Relaxed surfaces of W3CaLi4O12 (P2/c)

Miller indices refer to the conventional cell with roughly a = 15.3 Å, b = 5.9 Å, c = 5.0 Å, beta = 104.2°. A slab's termination, or an adsorbate's site, needn't be the most stable one. Unless it was free, the lattice is the bulk crystal's, which may come from another functional.

A (100) slab (2 Ca, 8 Li, 24 O and 6 W atoms), relaxed in r2SCAN with the first 16 atoms held:
40
Lattice="4.9826 0 0 0 6.0132 0 0 0 29.7948" pbc="T T F"
Li 2.93 0.747 12.35
Li 0.439 2.601 12.319
Li 2.93 3.412 12.319
Li 0.438 5.266 12.35
O 3.927 2.092 13.49
O 1.435 3.921 13.49
O 1.203 0.609 13.688
O 3.694 5.404 13.688
W 4.681 1.066 14.746
W 2.19 4.947 14.746
O 3.207 0.486 15.803
O 0.716 5.527 15.803
O 0.275 2.266 15.93
O 2.767 3.747 15.93
Ca 2.068 1.758 17.302
Ca 4.56 4.255 17.302
Li 3.733 2.104 8.422
Li 1.24 3.904 8.422
O 0.579 2.178 8.724
O 3.069 3.829 8.725
O 2.799 0.587 8.928
O 0.307 5.423 8.928
W 1.241 1.024 9.918
W 3.732 4.987 9.915
O 4.713 0.593 10.996
O 2.221 5.42 10.996
O 1.946 2.106 11.164
O 4.436 3.907 11.164
O 3.859 2.242 18.685
O 1.366 3.77 18.685
O 0.935 0.513 18.817
O 3.425 5.501 18.817
W 4.431 1.05 19.891
W 1.938 4.966 19.886
O 2.869 0.633 20.86
O 0.377 5.384 20.86
O 0.151 2.14 21.128
O 2.641 3.879 21.127
Li 1.973 2.14 21.439
Li 4.463 3.878 21.44

A (011) slab (6 Ca, 24 Li, 72 O and 18 W atoms), relaxed in r2SCAN:
120
Lattice="7.8093 0 0 2.1293 14.9663 0 0 0 26.4251" pbc="T T F"
O 4.925 6.504 7.585
O 3.342 1.276 7.723
Ca 6.668 7.971 7.914
O 4.432 11.281 7.938
Li 2.227 2.89 8.019
O 0.838 4.398 7.984
Li 3.152 12.901 8.209
O 9.444 14.375 8.26
O 8.284 9.569 8.377
O 5.614 4.163 8.824
Li 7.27 3.22 8.943
W 4.455 5.5 8.982
O 1.195 1.619 9.139
O 2.65 6.528 9.131
W 3.175 0.387 9.227
Li 8.227 13.173 9.153
O 6.591 14.139 9.173
O 3.067 4.163 9.341
O 7.744 6.596 9.321
W 1.228 5.327 9.439
O 5.564 9.188 9.404
O 2.302 11.623 9.356
W 4.287 10.441 9.472
O 3.901 14.162 9.573
W 7.712 0.386 9.681
O 6.415 1.605 9.802
O 2.874 9.313 9.92
W 8.832 10.344 9.856
Li 4.809 2.832 9.959
O 7.575 11.601 10.131
O 5.036 6.372 10.425
Li 6.064 12.771 10.372
O 3.544 1.492 10.594
O 8.299 4.021 10.617
Li 1.803 2.493 10.812
O 4.678 11.563 10.811
O 9.277 13.999 10.937
Li 2.9 12.574 10.998
O 8.396 9.086 11.174
Ca 3.259 7.538 11.355
Ca 6.877 7.456 11.363
O 1.566 6.012 11.492
O 0.582 1.035 11.651
Li 6.851 2.346 11.703
O 5.296 3.595 11.763
O 1.756 11.09 12.001
Li 8.022 12.393 11.965
O 6.345 13.624 12.101
O 5.167 8.808 12.255
Li 3.959 2.259 12.368
O 2.308 3.384 12.537
Li 5.004 12.32 12.641
W 1.055 4.653 12.701
O 7.047 5.747 12.807
O 3.405 13.447 12.794
O 5.95 0.829 12.865
W 2.123 14.685 12.88
O 7.044 10.883 13.142
O 4.352 5.772 13.176
O 2.408 8.536 13.249
W 8.958 9.785 13.168
O 7.525 3.425 13.283
W 5.611 4.523 13.257
W 6.766 14.589 13.545
O 3.355 0.861 13.631
O 7.522 8.561 13.618
O 8.619 13.478 13.56
W 5.704 9.655 13.724
Li 1.756 1.988 13.784
O 4.452 10.924 13.888
Li 2.8 12.048 14.057
O 1.593 5.499 14.17
O 0.415 0.684 14.324
O 5.003 3.217 14.425
Li 6.547 1.914 14.461
O 9.273 10.713 14.662
Li 7.717 11.961 14.722
O 6.177 13.273 14.775
O 5.193 8.296 14.933
Ca 3.5 6.77 15.07
Ca 7.692 6.852 15.062
O 6.173 5.221 15.251
Li 3.86 1.733 15.427
O 5.291 0.308 15.488
O 2.082 2.745 15.614
Li 4.956 11.814 15.614
O 6.27 10.287 15.808
O 3.215 12.816 15.832
O 1.724 7.935 16
Li 0.696 1.537 16.053
O 6.994 2.706 16.294
O 3.885 4.994 16.505
Li 1.95 11.476 16.466
W 5.737 3.963 16.569
O 8.153 12.702 16.623
W 6.856 13.922 16.744
O 2.859 0.146 16.853
W 2.472 3.867 16.953
O 1.195 5.119 17.021
W 5.531 8.981 16.986
O 4.458 2.684 17.069
O 6.825 7.711 17.104
O 3.693 10.144 17.084
W 3.585 13.92 17.199
O 0.168 0.168 17.252
Li 6.342 1.134 17.272
O 4.11 7.779 17.294
O 5.565 12.689 17.286
W 2.304 8.807 17.443
Li 7.299 11.088 17.482
O 8.954 10.145 17.601
O 6.285 4.739 18.048
Li 3.608 1.407 18.216
O 7.254 14.899 18.165
O 5.921 9.909 18.441
Li 4.533 11.418 18.407
O 2.327 3.027 18.487
Ca 7.9 6.337 18.511
O 3.418 13.032 18.702
O 1.834 7.803 18.84

A (011) slab (10 Ca, 40 Li, 120 O and 30 W atoms), relaxed in r2SCAN:
200
Lattice="7.8093 0 0 2.1293 14.9663 0 0 0 33.9845" pbc="T T F"
O 4.96 6.528 7.558
O 3.358 1.261 7.729
Ca 6.685 8.009 7.915
Li 2.246 2.888 8.02
O 0.855 4.397 7.976
O 4.477 11.286 7.99
Li 3.177 12.904 8.246
O 9.47 14.377 8.292
O 8.32 9.58 8.442
O 5.631 4.182 8.808
Li 7.285 3.241 8.944
W 4.476 5.526 8.953
O 2.67 6.547 9.074
W 3.196 0.388 9.242
O 1.224 1.621 9.153
Li 8.259 13.191 9.218
O 6.612 14.138 9.198
O 3.09 4.186 9.325
O 7.763 6.617 9.291
W 1.253 5.352 9.413
O 2.346 11.631 9.411
O 5.612 9.197 9.465
W 4.33 10.45 9.526
O 3.924 14.166 9.609
W 7.735 0.401 9.705
O 6.44 1.625 9.808
Li 4.827 2.852 9.949
W 8.876 10.355 9.918
O 2.919 9.319 9.965
O 7.617 11.608 10.191
O 5.052 6.405 10.392
Li 6.098 12.774 10.408
O 3.571 1.508 10.594
O 8.324 4.041 10.605
Li 1.827 2.513 10.804
O 4.715 11.57 10.866
Li 2.949 12.623 11.026
O 9.299 14.021 10.965
O 8.452 9.094 11.241
Ca 6.894 7.501 11.327
O 1.595 6.036 11.437
Ca 3.289 7.542 11.379
O 0.596 1.063 11.675
Li 6.863 2.36 11.715
O 5.313 3.597 11.766
Li 8.048 12.388 12.032
O 1.803 11.1 12.069
O 6.363 13.633 12.114
O 5.209 8.779 12.337
Li 3.972 2.279 12.359
O 2.335 3.418 12.512
W 1.076 4.679 12.657
O 7.058 5.766 12.717
Li 5.024 12.351 12.705
O 3.42 13.484 12.83
O 5.954 0.861 12.872
W 2.135 14.72 12.917
O 4.359 5.825 13.084
O 7.08 10.881 13.148
W 5.633 4.595 13.213
W 9.005 9.789 13.236
O 7.551 3.471 13.281
O 2.47 8.547 13.315
W 6.769 14.617 13.547
O 3.356 0.889 13.607
O 8.628 13.522 13.591
O 7.586 8.568 13.718
Li 1.744 2.03 13.76
W 5.757 9.677 13.773
O 4.487 10.929 13.932
O 1.629 5.583 14.088
Li 2.796 12.068 14.05
O 0.412 0.735 14.354
O 5.007 3.299 14.44
Li 6.538 1.927 14.477
O 9.288 10.741 14.722
Li 7.61 11.885 14.843
O 6.164 13.303 14.782
Ca 3.564 6.845 14.975
O 5.265 8.359 15.051
O 6.15 5.322 15.155
Ca 7.847 6.834 15.201
Li 3.79 1.764 15.428
O 5.253 0.37 15.479
O 2.125 2.899 15.537
Li 4.874 11.753 15.734
O 6.409 10.378 15.777
O 3.186 12.941 15.829
Li 0.765 1.611 16.13
O 1.985 8.05 16.14
O 6.935 2.76 16.264
W 5.664 4.007 16.436
O 3.821 5.096 16.444
Li 1.88 11.645 16.495
O 2.776 0.162 16.624
O 8.054 12.785 16.652
W 6.767 14.022 16.721
O 1.134 5.131 16.864
O 3.86 10.18 16.892
W 2.422 3.914 16.978
W 5.788 9.076 17.006
O 4.35 2.81 17.093
O 7.076 7.859 17.121
O 0.157 0.205 17.333
W 3.572 13.934 17.263
O 5.435 12.828 17.36
Li 6.331 1.345 17.489
O 4.389 7.894 17.541
W 2.546 8.983 17.548
O 9.085 10.23 17.721
O 6.226 4.94 17.845
Li 7.445 11.38 17.855
O 5.025 0.049 18.156
O 1.802 2.612 18.207
Li 3.336 1.237 18.25
O 6.086 10.091 18.448
O 2.957 12.62 18.505
Li 4.42 11.226 18.556
Ca 8.173 6.156 18.783
O 2.061 7.668 18.829
O 2.945 4.631 18.933
Ca 4.646 6.145 19.01
Li 0.601 1.105 19.142
O 4.176 14.653 19.202
O 6.732 2.249 19.262
O 3.203 9.691 19.544
Li 1.672 11.063 19.508
O 7.798 12.255 19.63
Li 5.415 0.922 19.934
O 6.582 7.407 19.896
O 3.723 2.061 20.053
W 2.454 3.313 20.211
Li 6.467 10.96 20.225
O 8.433 4.422 20.267
O 4.854 12.101 20.377
W 3.571 13.34 20.438
O 9.521 14.435 20.393
W 7.015 3.201 20.748
O 5.741 4.443 20.67
O 8.469 9.519 20.704
O 1.13 2.109 20.837
W 2.577 8.396 20.771
O 3.851 7.165 20.901
O 2.256 12.129 21.112
W 8.205 13.237 21.068
O 6.919 14.473 21.154
Li 3.186 0.639 21.28
O 1.152 7.224 21.267
W 7.134 8.311 21.327
O 5.875 9.572 21.473
O 3.002 4.211 21.648
Li 4.238 10.711 21.626
O 6.408 1.89 21.916
O 3.977 14.323 21.871
Li 0.163 0.602 21.952
O 2.898 9.393 22.219
Li 9.157 10.63 22.269
O 7.614 11.927 22.309
O 6.615 6.954 22.548
Ca 4.922 5.449 22.605
O 7.567 3.896 22.744
Ca 1.317 5.489 22.658
Li 5.261 0.367 22.958
O 8.85 13.935 23.02
O 3.495 1.42 23.119
Li 6.383 10.477 23.18
O 7.696 8.949 23.38
O 4.64 11.482 23.391
Li 2.113 0.216 23.576
O 3.158 6.585 23.593
O 0.593 1.382 23.794
O 5.291 3.671 24.02
Li 3.383 10.138 24.035
W 7.143 2.635 24.067
O 1.77 11.365 24.177
W 8.285 12.589 24.279
O 6.416 13.79 24.376
W 3.881 2.54 24.458
O 2.599 3.793 24.519
O 5.865 1.359 24.573
W 6.958 7.638 24.572
O 8.257 6.373 24.693
O 5.121 8.804 24.66
W 5.014 12.602 24.742
O 6.986 11.369 24.832
O 3.728 13.818 24.787
Li 9.891 14.766 24.766
O 5.54 6.443 24.91
W 3.735 7.464 25.032
Li 8.735 9.749 25.041
O 2.579 8.808 25.176
O 7.7 3.41 25.543
Li 5.033 0.086 25.738
O 8.679 13.58 25.693
O 3.733 1.704 25.994
O 7.356 8.594 26.009
Li 5.965 10.102 25.965
Ca 1.525 4.981 26.069
O 4.852 11.729 26.256
O 3.25 6.462 26.427

A (010) slab (4 Ca, 16 Li, 48 O and 12 W atoms), relaxed in r2SCAN:
80
Lattice="4.9826 0 0 -1.6453 14.7441 0 0 0 26.2355" pbc="T T F"
O 3.089 1.228 7.905
Li 4.616 2.339 7.944
O -0.551 5.947 7.859
O 1.397 8.797 7.859
Li 1.213 12.405 7.944
O 2.74 13.516 7.905
O 0.945 3.656 8.043
O -0.099 11.088 8.043
Ca 2.914 7.372 8.742
W 3.737 0 9.007
W 0.136 4.866 9.059
W 0.71 9.878 9.059
Li 2.065 2.467 9.179
Li -1.219 12.277 9.179
O 0.268 1.097 9.45
O 3.667 3.724 9.534
O 2.161 11.02 9.534
O 0.578 13.647 9.45
O 1.554 5.924 9.724
O -0.708 8.82 9.724
O 2.741 1.053 10.603
O 4.054 5.915 10.592
O 1.774 8.83 10.592
O 3.088 13.691 10.603
O 1.182 3.737 10.775
O -0.336 11.007 10.775
Li 4.511 2.422 10.852
Li 1.317 12.322 10.852
W 1.246 0 11.079
W 2.661 4.76 11.237
W 3.168 9.984 11.237
Ca 0.423 7.372 11.784
O 0.523 1.205 12.184
O 3.477 3.522 12.232
O 2.351 11.222 12.232
O 0.323 13.539 12.184
O 2.108 5.94 12.446
O 3.721 8.804 12.446
Li 2.003 2.339 12.752
Li -1.157 12.405 12.752
Li 4.494 2.339 13.484
Li 1.335 12.405 13.484
O -0.383 5.94 13.789
O 1.229 8.804 13.789
O 0.986 3.522 14.003
O -0.14 11.222 14.003
O 3.014 1.205 14.052
O 2.814 13.539 14.052
Ca 2.914 7.372 14.451
W 0.17 4.76 14.999
W 0.676 9.984 14.999
W 3.737 0 15.156
Li 2.02 2.422 15.384
Li -1.174 12.322 15.384
O 3.673 3.737 15.461
O 2.155 11.007 15.461
O 0.249 1.053 15.633
O 1.563 5.915 15.643
O -0.717 8.83 15.643
O 0.597 13.691 15.633
O 4.045 5.924 16.511
O 1.784 8.82 16.511
O 1.176 3.724 16.702
O -0.33 11.02 16.702
O 2.759 1.097 16.785
O 3.07 13.647 16.785
Li 4.556 2.467 17.056
Li 1.273 12.277 17.056
W 1.246 0 17.229
W 2.627 4.866 17.177
W 3.201 9.878 17.177
Ca 0.423 7.372 17.493
O 3.437 3.656 18.192
O 2.392 11.088 18.192
O 0.598 1.228 18.331
Li 2.124 2.339 18.292
Li -1.278 12.405 18.292
O 0.248 13.516 18.331
O 1.94 5.947 18.377
O 3.889 8.797 18.377

A (10-1) slab (6 Ca, 24 Li, 72 O and 18 W atoms), relaxed in r2SCAN:
120
Lattice="6.0132 0 0 0 14.8356 0 0 0 29.9959" pbc="T T F"
O 0.308 9.335 7.351
O 5.815 0.507 7.536
O 3.592 8.903 7.83
O 0.338 4.898 7.988
Li 4.394 1.647 8.127
O 2.154 14.031 8.143
Li 1.896 3.699 8.354
O 3.855 3.688 8.414
W 4.956 9.886 8.351
O 4.272 11.556 8.368
Li 2.421 12.169 8.408
Ca 1.716 7.804 8.519
W 0.98 0.294 8.822
O 1.877 1.858 9.138
W 4.938 4.966 9.075
O 3.828 6.388 9.146
O 0.763 11.277 9.306
Li 5.163 12.571 9.838
O 5.222 1.534 9.858
O 5.369 9.256 10.016
O 0.4 6.401 10.107
Li 3.449 2.8 10.318
O 0.396 14.176 10.32
O 2.183 9.067 10.371
Li 0.647 2.661 10.568
O 5.258 4.209 10.703
O 3.784 14.06 10.746
O 1.958 4.1 10.916
W 1.125 10.44 10.888
Ca 4.176 7.74 11.143
W 4.825 0.5 11.366
W 1.002 5.481 11.609
O 2.206 11.638 11.568
O 5.471 11.54 11.698
O 3.729 1.767 12.002
O 2.306 6.576 12.094
Li 0.78 13.077 12.089
O 0.522 1.648 12.193
Li 3.428 12.91 12.243
O 0.512 9.51 12.493
O 5.518 6.537 12.56
Li 2.404 3.163 12.773
O 3.773 9.361 12.833
Li 5.187 2.945 12.943
O 5.45 14.391 12.903
O 0.569 4.469 13.187
O 2.138 14.258 13.164
W 4.977 10.576 13.311
O 3.874 4.291 13.549
Ca 1.785 8.127 13.745
W 1.059 0.708 13.765
O 3.969 11.952 13.883
W 4.959 5.578 14.156
O 0.629 11.805 14.262
O 2.104 2.023 14.368
O 5.431 1.864 14.645
O 3.777 6.838 14.605
Li 5.272 13.277 14.594
Li 2.613 13.157 14.738
O 5.485 9.759 14.943
O 0.528 6.734 15.053
Li 3.4 3.336 15.258
Li 0.741 3.216 15.402
O 2.236 9.656 15.391
O 0.582 14.629 15.351
O 3.909 14.471 15.628
O 5.384 4.688 15.734
W 1.054 10.915 15.84
O 2.044 4.541 16.113
W 4.954 0.95 16.231
Ca 4.228 8.366 16.251
O 2.139 12.202 16.447
W 1.036 5.918 16.685
O 3.876 2.235 16.832
O 5.444 12.024 16.809
O 0.563 2.103 17.093
Li 0.826 13.548 17.053
O 2.24 7.132 17.163
Li 3.609 13.33 17.223
O 0.495 9.957 17.436
O 5.502 6.984 17.503
O 5.491 0.01 17.803
Li 2.585 3.584 17.753
Li 5.233 3.416 17.907
O 3.707 9.917 17.902
O 2.284 14.726 17.994
O 0.542 4.953 18.298
O 3.807 4.856 18.427
W 5.011 11.012 18.387
W 1.188 1.158 18.63
Ca 1.837 8.753 18.853
W 4.888 6.053 19.108
O 4.055 12.394 19.08
O 2.23 2.434 19.25
O 0.755 12.285 19.293
Li 5.367 13.832 19.428
O 3.83 7.427 19.625
O 5.617 2.317 19.676
Li 2.564 13.693 19.678
O 5.614 10.093 19.889
O 0.644 7.237 19.98
O 0.791 0.124 20.138
Li 0.851 3.922 20.158
O 5.25 5.216 20.69
O 2.185 10.106 20.85
W 1.075 11.527 20.921
O 4.136 14.635 20.858
W 5.034 1.364 21.174
Ca 4.298 8.689 21.477
Li 3.592 4.325 21.588
O 1.741 4.938 21.628
W 1.057 6.608 21.645
O 2.159 12.806 21.582
Li 4.117 12.795 21.642
Li 1.619 0.011 21.869
O 3.859 2.462 21.852
O 5.675 11.595 22.008
O 2.421 7.59 22.166
O 0.199 1.151 22.46
O 5.706 7.159 22.645

A (30-1) slab (6 Ca, 24 Li, 72 O and 18 W atoms), relaxed in r2SCAN:
120
Lattice="6.0132 0 0 0 18.7668 0 0 0 25.927" pbc="T T F"
O 5.928 8.505 6.933
O 2.142 10.643 7.037
O 5.875 2.712 7.208
O 1.913 4.993 7.364
Li 0.687 6.576 7.372
O 1.82 17.978 7.608
Li 0.558 0.816 7.662
O 5.78 15.692 7.656
Li 3.382 6.242 7.824
W 1.203 9.325 7.806
O 2.295 7.895 7.924
O 5.782 11.207 7.907
Ca 1.747 12.703 7.885
W 1.038 3.626 8.14
Li 3.29 0.624 8.191
O 2.236 2.295 8.321
O 5.429 5.282 8.279
O 2.409 15.172 8.326
W 1.177 16.48 8.356
O 5.249 18.503 8.554
O 3.702 12.591 9.16
W 4.949 11.35 9.497
O 0.772 9.535 9.586
O 4.009 9.858 9.737
O 0.416 12.969 9.68
Ca 4.392 14.821 9.655
O 0.617 3.796 9.95
O 3.913 6.709 9.915
Li 2.341 7.823 9.85
W 5.048 5.356 10.097
Li 5.231 8.291 10.066
O 0.668 16.787 10.068
O 0.65 6.692 10.244
Li 2.469 2.442 10.297
W 4.927 18.394 10.337
O 3.784 0.968 10.38
O 3.951 3.955 10.385
O 3.856 16.94 10.456
O 0.553 0.966 10.595
Li 5.236 2.48 10.633
O 2.304 14.161 11.221
O 5.474 11.448 11.336
W 1.083 12.896 11.489
Li 0.765 9.847 11.625
Li 3.312 9.832 11.588
O 2.105 11.433 11.623
O 5.533 14.402 11.682
O 2.144 8.233 11.782
O 5.532 5.423 11.992
O 5.468 8.339 12.031
Ca 1.828 16.291 11.965
W 1.082 6.828 12.115
O 5.545 18.287 12.191
O 2.03 2.436 12.27
Li 3.464 3.952 12.302
W 1.049 0.943 12.446
O 2.19 5.465 12.423
O 5.349 2.444 12.611
Li 0.782 3.96 12.557
O 2.293 18.452 12.604
O 0.665 12.969 13.316
O 3.72 15.728 13.323
Li 5.231 11.453 13.37
O 3.823 9.949 13.504
W 4.965 14.47 13.481
Li 2.549 11.461 13.625
O 3.983 12.977 13.657
O 0.468 15.893 13.736
W 4.931 8.585 13.812
O 0.545 7.074 13.896
O 0.481 9.99 13.935
Ca 4.185 17.889 13.962
O 3.87 7.18 14.145
O 0.481 1.012 14.245
O 3.908 3.981 14.304
Li 2.702 5.581 14.339
Li 5.248 5.566 14.302
W 4.931 2.518 14.438
O 0.539 3.965 14.591
O 3.709 1.252 14.706
Li 0.777 12.933 15.294
O 5.46 14.447 15.332
O 2.062 11.458 15.542
O 2.23 14.445 15.547
O 2.157 17.24 15.471
Li 3.544 12.972 15.63
W 1.086 15.786 15.59
O 5.363 8.722 15.683
W 0.965 10.057 15.83
Li 0.782 7.123 15.861
O 5.345 17.393 15.859
O 2.1 8.704 16.012
O 5.396 11.617 15.977
Li 3.672 7.591 16.077
O 5.597 2.445 16.247
O 2.004 5.556 16.19
Ca 1.621 0.592 16.272
O 5.242 5.878 16.341
W 1.064 4.064 16.43
O 2.311 2.822 16.767
O 0.765 15.677 17.373
O 3.605 0.241 17.601
O 0.584 10.131 17.648
O 3.777 13.118 17.606
W 4.836 17.701 17.571
Li 2.723 14.79 17.736
W 4.975 11.788 17.787
Ca 4.267 2.71 18.042
O 0.231 4.207 18.02
O 3.718 7.518 18.003
W 4.81 6.089 18.121
Li 2.631 9.171 18.103
Li 5.455 14.598 18.265
O 4.193 16.202 18.319
O 0.234 18.488 18.271
Li 5.326 8.838 18.555
O 4.101 10.42 18.563
O 0.138 12.701 18.719
O 3.871 4.77 18.89
O 0.085 6.908 18.994

A (012) slab (10 Ca, 40 Li, 120 O and 30 W atoms), relaxed in r2SCAN with the first 86 atoms held:
200
Lattice="13.0177 0 0 1.2774 15.063 0 0 0 28.3041" pbc="T T F"
O 11.264 1.478 11.814
Li 1.476 2.698 11.854
W 8.563 5.159 11.913
W 13.195 10.375 11.886
Li 7.264 12.836 11.944
O 3.759 11.686 12.016
O 10.494 14.056 11.984
W 12.537 0.317 12.288
Li 6.605 2.815 12.414
O 11.773 6.47 12.397
O 2 9.411 12.44
O 8.809 11.564 12.402
O 3.128 1.616 12.474
O 9.799 3.992 12.468
Ca 6 7.905 12.558
Li 12.06 13.011 12.633
W 13.102 5.326 12.712
O 8.09 1.517 12.834
O 7.612 9.487 12.804
O 2.656 14.399 12.791
O 1.175 11.659 12.858
Li 4.802 13.075 12.937
O 3.895 6.586 12.952
Li 11.4 2.93 13.114
O 12.307 9.419 13.099
O 2.009 4.346 13.193
O 8.591 6.518 13.247
O 8.113 14.488 13.217
O 0.529 1.606 13.261
W 3.101 10.679 13.339
Li 4.142 2.994 13.418
Ca 10.202 8.1 13.493
O 7.393 4.441 13.65
O 1.184 6.594 13.611
O 6.403 12.013 13.583
Li 9.598 13.19 13.638
O 13.074 14.389 13.578
O 4.43 9.535 13.654
W 2.388 0.625 13.764
O 12.443 4.32 14.035
O 5.709 1.949 14.067
Li 8.938 3.169 14.107
W 7.639 10.846 14.138
W 3.007 5.63 14.166
Li 1.709 13.307 14.197
O 4.938 14.527 14.237
O 11.222 12.157 14.269
W 6.982 0.788 14.54
O 10.591 2.087 14.726
Li 1.049 3.286 14.667
O 4.244 4.463 14.721
O 6.217 6.941 14.65
O 9.463 9.882 14.693
O 3.254 12.035 14.654
Ca 13.463 8.376 14.811
Li 6.505 13.482 14.886
W 7.546 5.797 14.965
O 10.118 14.87 15.044
O 2.534 1.988 15.087
O 2.056 9.959 15.057
O 8.638 12.131 15.111
O 11.358 7.057 15.205
Li 12.265 13.546 15.19
Li 5.845 3.402 15.367
O 9.472 4.817 15.446
O 6.752 9.89 15.352
O 7.991 2.077 15.513
O 3.035 6.989 15.5
O 2.557 14.959 15.47
W 10.563 11.15 15.592
Li 11.605 3.465 15.671
Ca 4.647 8.572 15.746
O 13.866 12.485 15.836
O 7.519 14.86 15.83
O 1.838 4.912 15.903
O 8.647 7.065 15.864
O 11.892 10.006 15.907
Li 4.042 13.661 15.89
W 9.85 1.097 16.017
O 13.171 2.42 16.32
O 6.888 4.791 16.288
Li 3.383 3.641 16.36
W 10.47 6.101 16.419
W 2.084 11.317 16.391
Li 9.171 13.778 16.45
O 12.401 14.998 16.49
O 1.468 10.44 7.55
O 1.32 0.585 7.973
Ca 3.866 6.997 8.116
O 2.117 5.469 8.204
O 5.537 8.579 8.28
O 12.459 8.599 8.347
O 13.445 13.993 8.508
Li 2.704 11.66 8.598
O 6.652 13.955 8.607
Li 2.476 1.856 8.654
O 12.796 4.054 8.864
W 0.929 9.422 8.869
O 5.924 4.074 9.03
O 2.311 8.264 9.057
O 4.414 10.924 9.102
W 1.851 14.705 9.247
Li 7.77 12.446 9.279
W 1.259 4.697 9.543
O 3.825 0.985 9.555
O 2.978 13.347 9.637
Li 7.208 2.514 9.705
W 5.575 9.697 9.673
O 9.242 11.178 9.788
Li 12.962 12.617 9.852
O 2.314 3.321 10.019
O 4.264 6.028 10.105
O 1.103 10.96 10.051
W 6.342 14.883 10.062
Ca 11.365 7.522 10.234
O 7.395 8.871 10.237
O 8.735 1.144 10.254
Li 12.316 2.624 10.262
Li 4.605 12.384 10.338
O 6.679 11.163 10.409
O 0.497 1.065 10.521
W 5.587 4.885 10.552
O 8.234 13.876 10.611
O 9.478 6.004 10.673
O 6.175 1.169 10.821
Li 3.808 2.379 10.847
O 1.047 6.053 10.808
O 13.182 8.832 10.757
O 4.663 8.84 10.937
O 7.54 3.837 11.033
W 8.523 10.132 11.032
Li 10.132 12.326 11.101
O 13.722 13.952 11.078
Ca 2.629 7.618 11.286
O 9.904 8.997 11.311
O 11.927 11.541 11.339
O 5.577 13.809 11.274
O 6.719 6.12 11.351
W 7.95 0.144 11.488
O 13.004 3.932 11.49
Li 2.231 12.815 11.484
Li 9.523 2.323 11.562
O 4.88 3.726 11.714
O 5.767 12.751 16.59
Li 14.142 14.154 16.742
W 1.419 1.27 16.816
Li 8.416 3.661 16.82
O 10.661 12.545 16.814
O 5.07 2.667 17.03
O 11.737 4.935 16.965
O 0.743 7.479 16.993
Ca 8.018 8.859 17.018
O 3.928 10.356 16.953
O 9.943 2.525 17.227
Li 0.515 4.151 17.203
W 2.124 6.344 17.272
O 3.107 12.64 17.272
O 5.984 7.636 17.367
O 3.195 0.245 17.484
O 10.483 7.644 17.547
O 9.6 10.424 17.496
Li 6.839 14.097 17.457
O 1.168 10.472 17.631
O 2.413 2.6 17.693
O 8.872 0.349 17.783
W 5.06 11.592 17.752
O 3.968 5.313 17.895
Li 6.042 4.092 17.966
Li 11.349 13.853 18.042
O 0.634 0.269 18.051
O 3.252 7.605 18.067
Ca 12.3 8.954 18.07
W 4.305 1.594 18.242
O 6.383 10.449 18.199
O 9.544 5.517 18.253
O 8.333 13.155 18.285
Li 10.702 3.859 18.452
O 1.405 5.298 18.516
W 5.072 6.779 18.631
Li 3.439 13.962 18.599
O 5.544 0.429 18.749
O 7.669 3.129 18.667
W 9.388 11.779 18.762
Li 2.877 4.03 19.025
W 8.795 1.771 19.057
O 6.233 5.552 19.202
O 8.336 8.212 19.247
O 4.723 12.402 19.275
W 9.718 7.054 19.435
O 10.868 12.422 19.44
Li 8.171 14.62 19.65
O 3.995 2.521 19.697
Li 7.943 4.816 19.706
O 10.22 2.483 19.796
O 5.11 7.897 20.024
O 11.205 7.878 19.957
O 8.53 11.008 20.1
Ca 6.781 9.479 20.188
O 8.049 0.828 20.331
O 9.179 6.036 20.754
